Relaxed structures: In0.8125Ga0.1875As/In0.75Al0.25As on In0.75Al0.25As(001)

Each layer is strained to the substrate's lattice, and an alloy is one quasirandom cell.

A superlattice of the two layers (Al5As48Ga5In38), relaxed in r2SCAN:
96
Lattice="8.4584 0 0 0 8.4584 0 0 0 35.9896" pbc="T T T"
Ga 4.247 4.261 0.802
In 8.439 4.258 0.8
In 4.246 8.431 0.795
In 8.433 8.426 0.805
As 2.213 4.238 2.191
As 6.246 4.33 2.278
As 2.123 8.456 2.303
As 6.324 8.347 2.391
In 6.308 2.145 3.771
In 2.158 2.155 3.776
In 2.147 6.308 3.788
Ga 6.301 6.302 3.788
As 8.357 6.326 5.173
As 0.003 2.119 5.253
As 4.322 6.249 5.29
As 4.235 2.211 5.369
Ga 4.253 4.246 6.759
In 8.445 4.244 6.761
In 4.246 8.441 6.769
In 8.439 8.434 6.762
As 2.219 4.243 8.178
As 6.247 4.229 8.208
As 6.334 0.002 8.326
As 2.123 8.453 8.296
In 2.16 2.157 9.802
In 6.308 2.155 9.81
In 2.158 6.309 9.796
In 6.305 6.307 9.803
As 8.454 2.121 11.305
As 0.002 6.335 11.277
As 4.244 2.216 11.429
As 4.231 6.25 11.402
In 8.44 4.244 12.83
Ga 4.248 4.251 12.844
In 8.433 8.44 12.842
In 4.246 8.447 12.854
As 2.21 4.23 14.227
As 6.251 4.315 14.314
As 2.115 0.005 14.353
As 6.332 8.36 14.44
In 6.312 2.148 15.832
In 2.151 2.16 15.829
In 2.143 6.303 15.821
Ga 6.305 6.296 15.814
As 8.354 6.309 17.21
As 0.005 2.135 17.32
As 4.326 6.236 17.31
As 4.229 2.219 17.421
Al 4.248 4.257 18.8
In 8.441 4.256 18.843
In 4.245 8.427 18.781
In 8.438 8.421 18.785
As 2.238 4.273 20.237
As 6.22 4.239 20.267
As 2.125 8.419 20.307
As 6.33 8.45 20.336
In 2.181 2.132 21.78
In 6.28 2.132 21.829
In 2.182 6.328 21.887
In 6.281 6.328 21.854
As 0.011 2.127 23.247
As 8.443 6.337 23.317
As 4.218 2.114 23.463
As 4.254 6.346 23.531
Al 4.244 0.025 24.826
In 8.435 0.029 24.816
Al 4.244 4.206 24.821
In 8.434 4.205 24.815
As 2.221 0.003 26.212
As 2.212 4.227 26.19
As 6.226 0.105 26.3
As 6.237 4.126 26.279
In 2.169 2.126 27.743
Al 6.288 2.129 27.737
In 2.175 6.332 27.74
In 6.287 6.334 27.737
As 8.357 2.103 29.094
As 0.003 6.36 29.198
As 4.334 2.212 29.254
As 4.23 6.249 29.36
In 4.244 0.031 30.738
In 8.44 0.034 30.725
Al 4.247 4.202 30.725
In 8.444 4.2 30.674
As 2.204 4.184 32.118
As 6.256 4.218 32.144
As 2.12 0.036 32.26
As 6.337 0.009 32.288
In 2.15 6.296 33.696
In 6.313 6.297 33.742
In 2.15 2.157 33.805
In 6.314 2.16 33.77
As 0.012 6.332 35.212
As 8.441 2.122 35.288
As 4.22 6.24 35.318
As 4.254 2.221 35.392
